Relaxed structures: C2/m TiO(20-1) on Fm-3m SrS(100)

3 cells of TiO(20-1) on 4 of SrS(100), with [1-32] along [011]; the film is strained by −2.7% and −3.9% in the plane and +1.5% along its normal. The learned potential PET-MAD placed the film on the substrate, for up to three pairs of terminations. DFT then relaxed up to 6 Å on each side of the interface, with the rest of the substrate held and the rest of the film rigid, and the same atoms of each slab alone.

The interface (45 O, 24 S, 24 Sr and 45 Ti atoms), relaxed in r2SCAN+rVV10:
138
Lattice="8.5205 0 0 0 8.5205 0 0 0 43.2" pbc="T T F"
S 0.004 0.003 7.313
S 4.264 0.003 7.313
S 0.004 4.264 7.313
S 4.264 4.264 7.313
Sr 2.134 2.133 7.358
Sr 6.394 2.133 7.358
Sr 2.134 6.393 7.358
Sr 6.394 6.393 7.358
Sr 0.005 0.004 10.3
Sr 4.265 0.004 10.3
S 2.133 2.134 10.316
S 6.393 2.134 10.316
Sr 0.005 4.264 10.3
Sr 4.265 4.264 10.3
S 2.133 6.395 10.316
S 6.393 6.395 10.316
S 0 0 13.322
S 4.26 0 13.322
Sr 2.13 2.13 13.322
Sr 6.39 2.13 13.322
S 0 4.26 13.322
S 4.26 4.26 13.322
Sr 2.13 6.39 13.322
Sr 6.39 6.39 13.322
Sr 0 0 16.335
Sr 4.26 0 16.335
S 2.13 2.13 16.335
S 6.39 2.13 16.335
Sr 0 4.26 16.335
Sr 4.26 4.26 16.335
S 2.13 6.39 16.335
S 6.39 6.39 16.335
Sr 6.426 2.092 19.33
S 4.291 4.227 19.334
Sr 2.147 6.372 19.341
S 0.023 8.495 19.309
S 4.264 0.009 19.369
Sr 2.108 2.112 19.352
S 8.509 4.254 19.369
Sr 6.406 6.41 19.352
Sr 4.304 4.213 22.216
S 6.461 2.055 22.294
S 2.231 6.287 22.268
Sr 0.114 8.402 22.327
Sr 4.281 0.096 22.421
S 2.039 2.089 22.375
Sr 8.421 4.235 22.42
S 6.427 6.476 22.374
O 8.243 0.268 24.857
O 5.491 0.084 24.965
Ti 1.413 1.603 24.981
Ti 6.771 1.74 24.985
O 8.427 3.019 24.966
Ti 6.907 7.098 24.98
O 2.651 0.212 25.057
O 2.624 3.145 25.149
O 5.443 3.067 25.092
O 5.365 5.886 25.147
O 8.298 5.859 25.057
Ti 1.174 4.603 25.313
O 2.705 5.805 25.268
Ti 3.907 7.336 25.311
Ti 4.144 4.366 25.393
Ti 8.201 0.309 27.02
Ti 2.665 0.159 27.145
Ti 5.45 0.231 27.129
O 1.184 1.617 27.07
Ti 5.534 2.976 27.146
Ti 8.279 3.06 27.13
Ti 8.351 5.845 27.145
O 6.893 7.326 27.069
Ti 2.543 3.106 27.234
Ti 5.404 5.968 27.233
O 4.01 1.657 27.315
O 6.854 4.5 27.315
Ti 2.603 5.907 27.306
O 1.148 7.362 27.294
O 4.061 4.449 27.378
O 8.249 0.262 29.242
Ti 6.916 1.594 29.165
Ti 1.203 4.437 29.198
Ti 4.073 7.307 29.197
O 2.603 0.229 29.295
O 5.386 0.298 29.265
O 5.463 3.047 29.305
O 2.547 3.077 29.317
O 8.212 3.124 29.266
O 8.28 5.906 29.295
O 2.532 5.978 29.349
O 5.434 5.964 29.317
Ti 1.055 7.455 29.439
Ti 3.92 1.756 29.461
Ti 6.753 4.59 29.461
O 6.817 1.694 31.334
O 1.137 4.534 31.334
O 3.977 7.374 31.334
Ti 8.268 0.246 31.363
Ti 2.541 0.284 31.396
Ti 5.336 0.335 31.41
O 1.113 1.721 31.437
Ti 2.588 3.086 31.363
Ti 5.381 3.124 31.396
Ti 8.176 3.175 31.41
O 3.953 4.561 31.437
Ti 5.428 5.926 31.363
Ti 2.496 6.015 31.41
Ti 8.222 5.964 31.396
O 6.794 7.401 31.437
O 8.201 0.309 33.441
O 2.521 3.149 33.441
O 5.361 5.989 33.441
O 2.559 0.272 33.465
O 5.371 0.298 33.477
O 5.4 3.112 33.465
O 8.211 3.138 33.477
O 2.531 5.979 33.477
O 8.24 5.953 33.465
Ti 3.99 1.682 33.581
Ti 1.071 1.76 33.583
Ti 6.83 4.522 33.581
Ti 3.911 4.6 33.583
Ti 1.149 7.362 33.581
Ti 6.751 7.44 33.583
Ti 5.388 0.279 35.45
Ti 8.229 3.119 35.45
Ti 2.548 5.959 35.45
Ti 2.524 0.303 35.498
Ti 8.194 0.306 35.489
Ti 2.514 3.147 35.489
Ti 5.365 3.143 35.498
Ti 5.354 5.987 35.489
Ti 8.205 5.983 35.498
O 3.933 1.738 35.853
O 6.813 1.695 35.893
O 1.133 4.535 35.893
O 6.774 4.578 35.853
O 1.093 7.418 35.853
O 3.973 7.376 35.893

The strained slab of C2/m TiO(20-1) alone (45 O and 45 Ti atoms), relaxed in r2SCAN+rVV10:
90
Lattice="8.5205 0 0 0 8.5205 0 0 0 24" pbc="T T F"
O 5.598 0.071 6.567
O 2.668 0.16 6.613
O 8.295 0.214 6.563
O 8.438 2.911 6.567
O 5.509 3.001 6.613
O 2.615 3.054 6.562
O 2.758 5.751 6.566
O 8.349 5.841 6.613
O 5.455 5.894 6.562
Ti 1.355 1.474 6.714
Ti 6.837 1.672 6.725
Ti 4.194 4.315 6.714
Ti 1.157 4.512 6.725
Ti 7.035 7.154 6.714
Ti 3.997 7.352 6.725
Ti 2.734 0.094 8.67
Ti 5.489 0.179 8.707
Ti 8.268 0.24 8.687
O 1.258 1.57 8.721
Ti 5.574 2.935 8.67
Ti 8.33 3.019 8.707
Ti 2.588 3.08 8.687
O 4.098 4.41 8.721
Ti 8.415 5.775 8.67
Ti 2.649 5.859 8.707
Ti 5.428 5.921 8.687
O 6.939 7.251 8.721
O 4.05 1.619 8.837
O 6.89 4.459 8.837
O 1.21 7.299 8.837
Ti 6.959 1.55 10.712
Ti 1.279 4.39 10.712
Ti 4.119 7.23 10.712
O 2.663 0.165 10.823
O 5.43 0.238 10.814
O 8.305 0.204 10.814
O 2.625 3.044 10.814
O 5.504 3.005 10.823
O 8.271 3.079 10.814
O 8.344 5.845 10.823
O 2.59 5.919 10.814
O 5.465 5.884 10.814
Ti 3.963 1.705 10.978
Ti 6.804 4.545 10.978
Ti 1.123 7.385 10.978
Ti 2.603 0.221 12.917
Ti 8.33 0.183 12.885
Ti 5.398 0.272 12.931
O 6.879 1.631 12.856
Ti 2.65 3.023 12.885
Ti 5.443 3.061 12.917
Ti 8.238 3.112 12.931
O 1.198 4.471 12.856
Ti 5.49 5.863 12.885
Ti 8.283 5.902 12.917
Ti 2.557 5.953 12.931
O 4.038 7.312 12.856
O 1.175 1.658 12.959
O 4.015 4.498 12.959
O 6.855 7.338 12.959
O 2.621 0.21 14.986
O 5.432 0.236 14.998
O 8.262 0.246 14.963
O 5.461 3.05 14.986
O 2.582 3.087 14.963
O 8.273 3.076 14.998
O 2.592 5.916 14.998
O 5.422 5.927 14.963
O 8.301 5.89 14.986
Ti 4.051 1.619 15.103
Ti 1.132 1.697 15.104
Ti 3.972 4.537 15.104
Ti 6.891 4.459 15.103
Ti 1.211 7.299 15.103
Ti 6.812 7.377 15.104
Ti 2.586 0.24 17.02
Ti 5.45 0.216 16.971
Ti 8.256 0.244 17.011
Ti 2.575 3.084 17.011
Ti 5.426 3.081 17.02
Ti 8.29 3.056 16.971
Ti 2.61 5.896 16.971
Ti 5.415 5.924 17.011
Ti 8.266 5.921 17.02
O 6.875 1.633 17.415
O 3.995 1.675 17.375
O 1.194 4.473 17.415
O 6.835 4.516 17.375
O 4.035 7.313 17.415
O 1.154 7.356 17.375

The interface (45 O, 24 S, 24 Sr and 45 Ti atoms), relaxed in r2SCAN+rVV10:
138
Lattice="8.5205 0 0 0 8.5205 0 0 0 43.2" pbc="T T F"
S 0.004 0.003 7.354
S 4.264 0.003 7.354
Sr 2.134 2.133 7.4
Sr 6.394 2.133 7.4
S 0.004 4.264 7.354
S 4.264 4.264 7.354
Sr 2.134 6.393 7.4
Sr 6.394 6.393 7.4
Sr 0.005 0.004 10.342
Sr 4.265 0.004 10.342
Sr 0.005 4.264 10.342
Sr 4.265 4.264 10.342
S 2.133 2.134 10.357
S 6.393 2.134 10.357
S 2.133 6.395 10.357
S 6.393 6.395 10.357
S 0 0 13.364
S 4.26 0 13.364
Sr 2.13 2.13 13.364
Sr 6.39 2.13 13.364
S 0 4.26 13.364
S 4.26 4.26 13.364
Sr 2.13 6.39 13.364
Sr 6.39 6.39 13.364
Sr 0 0 16.376
Sr 4.26 0 16.376
S 2.13 2.13 16.376
S 6.39 2.13 16.376
Sr 0 4.26 16.376
Sr 4.26 4.26 16.376
S 2.13 6.39 16.376
S 6.39 6.39 16.376
S 4.229 0.016 19.382
S 8.515 0.006 19.352
Sr 6.372 2.149 19.364
Sr 2.115 2.161 19.399
S 4.24 4.281 19.38
S 8.506 4.292 19.382
Sr 2.119 6.402 19.378
Sr 6.361 6.406 19.399
Sr 8.499 0.023 22.272
S 6.374 2.148 22.288
Sr 4.202 0.042 22.365
Sr 4.234 4.288 22.366
Sr 8.48 4.32 22.366
S 2.099 6.423 22.381
S 2.095 2.205 22.496
S 6.318 6.428 22.497
O 0.601 4.909 24.928
O 3.612 7.921 24.928
O 3.62 4.901 24.972
Ti 2.07 6.451 25.136
O 0.698 2.111 25.269
O 6.408 7.826 25.271
O 6.408 2.116 25.351
Ti 2.205 3.465 25.372
Ti 5.051 6.321 25.375
Ti 2.168 0.726 25.477
Ti 7.793 6.353 25.476
Ti 4.967 0.749 25.632
Ti 7.849 0.673 25.558
Ti 5.035 3.49 25.584
Ti 7.777 3.553 25.635
Ti 3.481 5.042 27.209
Ti 3.574 2.103 27.337
Ti 6.418 4.949 27.337
O 2.142 6.378 27.325
Ti 0.808 7.713 27.27
Ti 0.665 2.171 27.424
Ti 6.35 7.857 27.424
O 2.119 0.707 27.537
O 2.103 3.587 27.45
O 4.933 6.42 27.452
O 7.815 6.403 27.536
O 4.966 0.717 27.564
O 7.828 0.693 27.559
O 4.925 3.597 27.596
O 7.806 3.557 27.565
O 0.704 7.817 29.439
O 3.533 2.149 29.485
O 6.373 4.988 29.485
Ti 2.181 6.343 29.483
Ti 5.013 0.664 29.568
Ti 7.785 0.737 29.611
Ti 2.032 0.812 29.628
O 6.34 2.183 29.649
Ti 7.859 3.51 29.568
Ti 2.099 3.595 29.564
Ti 4.872 3.649 29.638
O 0.663 5.036 29.635
Ti 4.926 6.423 29.565
Ti 7.709 6.49 29.627
O 3.487 7.86 29.635
Ti 0.709 2.134 31.567
Ti 3.549 4.974 31.567
Ti 6.389 7.814 31.567
O 2.071 0.759 31.665
O 4.915 0.771 31.654
O 7.76 0.762 31.654
O 2.08 3.602 31.654
O 4.911 3.599 31.665
O 7.755 3.612 31.654
O 4.92 6.442 31.654
O 7.752 6.439 31.665
O 2.075 6.452 31.654
Ti 6.285 2.241 31.762
Ti 0.605 5.081 31.762
Ti 3.445 7.921 31.762
O 0.679 2.163 33.688
O 3.52 5.003 33.688
O 6.36 7.843 33.688
Ti 2.127 0.713 33.778
Ti 4.924 0.755 33.781
Ti 7.691 0.833 33.771
O 3.476 2.205 33.772
Ti 4.967 3.553 33.778
Ti 7.764 3.595 33.781
Ti 2.011 3.673 33.771
O 6.316 5.045 33.772
Ti 2.084 6.435 33.781
Ti 7.807 6.393 33.778
Ti 4.851 6.513 33.771
O 0.636 7.886 33.772
O 7.754 0.767 35.821
Ti 6.415 2.111 35.767
Ti 3.399 2.281 35.766
O 2.074 3.607 35.821
Ti 0.734 4.952 35.767
Ti 6.239 5.121 35.766
O 4.914 6.447 35.821
Ti 3.574 7.792 35.767
Ti 0.559 7.961 35.766
O 2.1 0.742 35.897
O 4.843 0.839 35.898
O 4.94 3.582 35.897
O 7.683 3.679 35.898
O 7.78 6.423 35.897
O 2.003 6.519 35.898

The strained slab of C2/m TiO(20-1) alone (45 O and 45 Ti atoms), relaxed in r2SCAN+rVV10:
90
Lattice="8.5205 0 0 0 8.5205 0 0 0 24" pbc="T T F"
O 0.744 2.104 6.627
O 6.381 2.147 6.563
O 3.584 4.944 6.627
O 0.7 4.987 6.563
O 3.54 7.827 6.563
O 6.424 7.784 6.627
Ti 2.162 0.684 7.03
Ti 4.953 0.735 7.031
Ti 7.844 0.683 6.985
Ti 2.164 3.524 6.985
Ti 5.002 3.525 7.03
Ti 7.793 3.575 7.031
Ti 2.113 6.415 7.031
Ti 5.004 6.364 6.985
Ti 7.842 6.365 7.03
Ti 3.605 2.082 8.832
Ti 0.668 2.179 8.836
Ti 6.446 4.922 8.832
Ti 3.508 5.019 8.836
Ti 0.765 7.762 8.832
Ti 6.348 7.86 8.836
O 4.979 0.709 9.008
O 7.8 0.727 9.013
O 7.819 3.549 9.008
O 2.12 3.568 9.013
O 2.139 6.389 9.008
O 4.96 6.408 9.013
O 2.119 0.728 9.069
O 4.959 3.568 9.069
O 7.799 6.409 9.069
O 3.546 2.141 10.983
O 6.386 4.982 10.983
O 0.706 7.822 10.983
Ti 5.026 0.664 11.051
Ti 7.785 0.744 11.095
Ti 2.041 0.806 11.141
O 6.346 2.184 11.149
Ti 7.866 3.504 11.051
Ti 2.104 3.584 11.095
Ti 4.881 3.646 11.141
O 0.665 5.024 11.149
Ti 2.186 6.344 11.051
Ti 4.945 6.424 11.095
Ti 7.722 6.486 11.141
O 3.506 7.865 11.149
Ti 0.724 2.125 13.076
Ti 3.564 4.965 13.076
Ti 6.405 7.805 13.076
O 2.087 0.75 13.175
O 4.93 0.763 13.164
O 7.776 0.753 13.164
O 2.095 3.594 13.164
O 4.927 3.59 13.175
O 7.77 3.603 13.164
O 2.09 6.443 13.164
O 4.935 6.434 13.164
O 7.767 6.431 13.175
Ti 6.301 2.233 13.271
Ti 0.621 5.073 13.271
Ti 3.461 7.913 13.271
O 0.695 2.155 15.198
O 3.535 4.995 15.198
O 6.375 7.835 15.198
Ti 2.142 0.704 15.288
Ti 4.94 0.746 15.291
Ti 7.706 0.824 15.28
O 3.491 2.197 15.282
Ti 4.982 3.544 15.288
Ti 7.78 3.586 15.291
Ti 2.026 3.664 15.28
O 6.331 5.037 15.282
Ti 2.099 6.427 15.291
Ti 7.822 6.385 15.288
Ti 4.866 6.505 15.28
O 0.651 7.877 15.282
O 7.77 0.758 17.33
Ti 6.43 2.103 17.276
Ti 3.415 2.272 17.275
O 2.09 3.598 17.33
Ti 0.75 4.943 17.276
Ti 6.255 5.112 17.275
O 4.93 6.439 17.33
Ti 3.59 7.783 17.276
Ti 0.575 7.952 17.275
O 2.115 0.734 17.406
O 4.859 0.83 17.408
O 4.955 3.574 17.406
O 7.699 3.671 17.408
O 7.796 6.414 17.406
O 2.018 6.511 17.408
